Relaxed structures: Im-3m Na(100) on P6/mmm YCo5(0001)

6 cells of Na(100) on 5 of YCo5(0001), with [010] along [1-100]; the film is strained by +1.9% and −2.0% in the plane and +0.2% along its normal. The learned potential PET-MAD placed the film on the substrate, for up to three pairs of terminations. DFT then relaxed up to 6 Å on each side of the interface, with the rest of the substrate held and the rest of the film rigid, and the same atoms of each slab alone.

The interface (Co75Na36Y15), relaxed in r2SCAN+rVV10:
126
Lattice="0 8.5237 0 -12.3029 -4.2618 0 0 0 34.56" pbc="T T F"
Co -9.842 -2.841 6.708
Co -7.382 -1.421 6.708
Y -9.842 0 6.708
Y -4.921 0 6.708
Y 0 0 6.708
Co -7.382 1.421 6.708
Co -2.461 1.421 6.708
Co -9.842 2.841 6.708
Co -4.921 2.841 6.708
Co 0 2.841 6.708
Y -7.382 4.262 6.708
Y -2.461 4.262 6.708
Co -4.921 5.683 6.708
Co 0 5.682 6.708
Co -2.461 7.103 6.708
Co -11.073 -2.131 8.652
Co -8.612 -2.131 8.652
Co -6.152 -2.131 8.652
Co -7.382 0 8.652
Co -2.461 0 8.652
Co -11.073 2.131 8.652
Co -8.612 2.131 8.652
Co -6.152 2.131 8.652
Co -3.691 2.131 8.652
Co -1.23 2.131 8.652
Co -9.842 4.262 8.652
Co -4.921 4.262 8.652
Co 0 4.262 8.652
Co -3.691 6.393 8.652
Co -1.23 6.393 8.652
Co -9.842 -2.841 10.596
Co -7.382 -1.421 10.596
Y -9.842 0 10.596
Y -4.921 0 10.596
Y 0 0 10.596
Co -7.382 1.421 10.596
Co -2.461 1.421 10.596
Co -9.842 2.841 10.596
Co -4.921 2.841 10.596
Co 0 2.841 10.596
Y -7.382 4.262 10.596
Y -2.461 4.262 10.596
Co -4.921 5.683 10.596
Co 0 5.682 10.596
Co -2.461 7.103 10.596
Co -8.608 -2.154 12.54
Co -11.068 -2.128 12.533
Co -12.288 0.002 12.525
Co -7.393 -0.01 12.524
Co -2.466 -0.007 12.536
Co -11.053 2.138 12.536
Co -8.604 2.139 12.541
Co -6.152 2.133 12.534
Co -3.674 2.122 12.521
Co -1.217 2.142 12.533
Co -4.901 4.263 12.524
Co -6.149 6.384 12.537
Co -3.674 6.408 12.525
Co -1.208 6.383 12.535
Co -9.831 4.267 12.552
Co -9.903 -2.781 14.512
Co -12.221 -1.482 14.5
Co -7.361 -1.341 14.492
Y -9.838 -0.001 14.472
Y -4.928 -0.004 14.453
Y -0.028 0.005 14.45
Co -7.37 1.32 14.489
Co -2.438 1.436 14.483
Co -12.215 1.475 14.495
Co -9.912 2.821 14.51
Co -4.84 2.834 14.453
Y -7.39 4.253 14.537
Y -2.375 4.27 14.485
Co -4.84 5.674 14.461
Co -2.417 7.102 14.497
Co -5.021 4.274 16.341
Co -11.09 -2.147 16.436
Co -7.39 -0.012 16.423
Co -2.627 0.019 16.394
Co -11.075 2.107 16.433
Co -3.736 2.132 16.414
Co -6.2 2.165 16.407
Co -1.315 2.257 16.432
Co -1.312 6.296 16.433
Co -6.224 6.362 16.434
Co -3.759 6.445 16.411
Co -8.591 -2.284 16.481
Co -8.57 2.191 16.508
Co -9.809 4.202 16.514
Co -0.057 4.283 16.508
Na -0.268 0.02 17.937
Na -9.69 -0.076 18.016
Na -5.026 0.036 17.997
Na -2.734 4.32 18.066
Na -7.143 4.192 18.151
Na -9.877 -3.229 19.19
Na -0.042 3.013 19.197
Na -2.74 6.867 19.43
Na -6.929 -1.726 19.477
Na -7.369 1.664 19.488
Na -3.06 1.723 19.459
Na -11.303 2.023 19.513
Na -5.014 4.228 21.427
Na -9.315 -0.225 21.817
Na -0.743 0.112 21.81
Na -5.013 -0.022 21.931
Na -8.963 4.037 21.99
Na -1.129 4.354 21.961
Na -11.18 -2.185 23.999
Na -7.079 -2.185 23.999
Na -11.18 2.077 23.999
Na -7.079 2.077 23.999
Na -2.978 2.077 23.999
Na -2.978 6.339 23.999
Na -9.132 -0.052 26.06
Na -5.031 -0.052 26.06
Na -0.93 -0.052 26.06
Na -9.132 4.21 26.06
Na -5.031 4.21 26.06
Na -0.93 4.21 26.06
Na -11.18 -2.181 28.219
Na -7.079 -2.181 28.219
Na -11.18 2.081 28.219
Na -7.079 2.081 28.219
Na -2.978 2.081 28.219
Na -2.978 6.343 28.219

The strained slab of Im-3m Na(100) alone (Na36), relaxed in r2SCAN+rVV10:
36
Lattice="0 8.5237 0 -12.3029 -4.2618 0 0 0 24" pbc="T T F"
Na -5.014 -0.055 6.744
Na -0.913 -0.05 6.746
Na -9.121 -0.048 6.747
Na -0.917 4.224 6.745
Na -9.13 4.2 6.758
Na -5.02 4.216 6.752
Na -11.184 -2.181 8.9
Na -7.076 -2.182 8.897
Na -11.179 2.074 8.911
Na -7.063 2.074 8.902
Na -2.975 2.079 8.897
Na -2.965 6.346 8.902
Na -9.124 -0.055 10.957
Na -5.022 -0.058 10.96
Na -0.925 -0.047 10.959
Na -9.123 4.212 10.954
Na -5.02 4.213 10.957
Na -0.926 4.205 10.965
Na -11.175 -2.183 13.036
Na -7.074 -2.183 13.036
Na -11.175 2.079 13.036
Na -7.074 2.079 13.036
Na -2.973 2.079 13.036
Na -2.973 6.341 13.036
Na -9.127 -0.05 15.097
Na -5.026 -0.05 15.097
Na -0.925 -0.05 15.097
Na -9.127 4.212 15.097
Na -5.026 4.212 15.097
Na -0.925 4.212 15.097
Na -11.175 -2.179 17.256
Na -7.074 -2.179 17.256
Na -11.175 2.083 17.256
Na -7.074 2.083 17.256
Na -2.973 2.083 17.256
Na -2.973 6.345 17.256

The interface (Co75Na36Y15), relaxed in r2SCAN+rVV10:
126
Lattice="0 8.5237 0 -12.3029 -4.2618 0 0 0 35.84" pbc="T T F"
Co -11.073 -2.131 6.672
Co -8.612 -2.131 6.672
Co -6.152 -2.131 6.672
Co -7.382 0 6.672
Co -2.461 0 6.672
Co -11.073 2.131 6.672
Co -8.612 2.131 6.672
Co -6.152 2.131 6.672
Co -3.691 2.131 6.672
Co -1.23 2.131 6.672
Co -9.842 4.262 6.672
Co -4.921 4.262 6.672
Co 0 4.262 6.672
Co -3.691 6.393 6.672
Co -1.23 6.393 6.672
Co -9.842 -2.841 8.616
Co -7.382 -1.421 8.616
Y -9.842 0 8.616
Y -4.921 0 8.616
Y 0 0 8.616
Co -7.382 1.421 8.616
Co -2.461 1.421 8.616
Co -9.842 2.841 8.616
Co -4.921 2.841 8.616
Co 0 2.841 8.616
Y -7.382 4.262 8.616
Y -2.461 4.262 8.616
Co -4.921 5.683 8.616
Co 0 5.682 8.616
Co -2.461 7.103 8.616
Co -11.073 -2.131 10.56
Co -8.612 -2.131 10.56
Co -6.152 -2.131 10.56
Co -7.382 0 10.56
Co -2.461 0 10.56
Co -11.073 2.131 10.56
Co -8.612 2.131 10.56
Co -6.152 2.131 10.56
Co -3.691 2.131 10.56
Co -1.23 2.131 10.56
Co -9.842 4.262 10.56
Co -4.921 4.262 10.56
Co 0 4.262 10.56
Co -3.691 6.393 10.56
Co -1.23 6.393 10.56
Co -9.778 -2.839 12.513
Co -7.458 -1.471 12.505
Co -12.299 -1.388 12.496
Y -9.852 -0.001 12.519
Y -4.989 0 12.528
Co -2.526 1.435 12.512
Co -7.461 1.472 12.507
Co -9.773 2.837 12.511
Co -4.835 2.788 12.511
Y -12.3 4.262 12.519
Y -7.312 4.261 12.526
Y -2.445 4.263 12.511
Co -0.005 5.649 12.502
Co -4.843 5.729 12.503
Co -2.514 7.093 12.511
Co -12.299 -0.005 14.422
Co -7.382 0.001 14.432
Co -4.915 4.272 14.436
Co -11.054 -2.146 14.49
Co -8.634 -2.146 14.51
Co -6.15 -2.128 14.478
Co -2.467 0 14.505
Co -11.051 2.133 14.49
Co -8.629 2.136 14.507
Co -6.146 2.138 14.481
Co -3.663 2.132 14.516
Co -1.242 2.12 14.482
Co -9.826 4.251 14.511
Co -3.667 6.409 14.507
Co -1.243 6.397 14.492
Co -7.347 -1.336 16.318
Co -12.295 1.35 16.294
Co -7.36 1.341 16.316
Co -4.942 2.94 16.328
Co -0.002 2.885 16.293
Y -12.292 4.241 16.285
Co -4.944 5.615 16.325
Co -9.86 -2.87 16.425
Y -9.845 -0.014 16.385
Y -4.891 0.021 16.385
Co -2.426 1.4 16.422
Co -9.845 2.848 16.43
Y -7.404 4.268 16.381
Y -2.445 4.271 16.381
Co -2.441 7.133 16.42
Na -7.919 -1.783 19.003
Na -12.183 -1.726 18.987
Na -12.184 1.718 18.989
Na -7.918 1.784 19.001
Na -4.21 2.442 18.994
Na -4.218 6.087 18.993
Na -2.087 -0.006 19.403
Na -10.04 4.262 19.387
Na -6.196 4.269 20.999
Na -5.919 -0.008 21.07
Na -1.984 4.263 21.107
Na -10.112 -0.003 21.171
Na -12.202 -2.43 22.696
Na -12.209 2.423 22.698
Na -8.188 -2.236 22.935
Na -3.903 2.058 22.934
Na -8.182 2.228 22.943
Na -3.898 6.466 22.928
Na -10.146 -0.003 25.093
Na -6.045 -0.003 25.093
Na -1.944 -0.003 25.093
Na -10.146 4.259 25.093
Na -6.045 4.259 25.093
Na -1.944 4.259 25.093
Na -12.199 -2.132 27.154
Na -8.098 -2.132 27.154
Na -12.199 2.13 27.154
Na -8.098 2.13 27.154
Na -3.997 2.13 27.154
Na -3.997 6.392 27.154
Na -10.147 0.002 29.313
Na -6.046 0.002 29.313
Na -1.945 0.002 29.313
Na -10.147 4.263 29.313
Na -6.046 4.263 29.313
Na -1.945 4.263 29.313
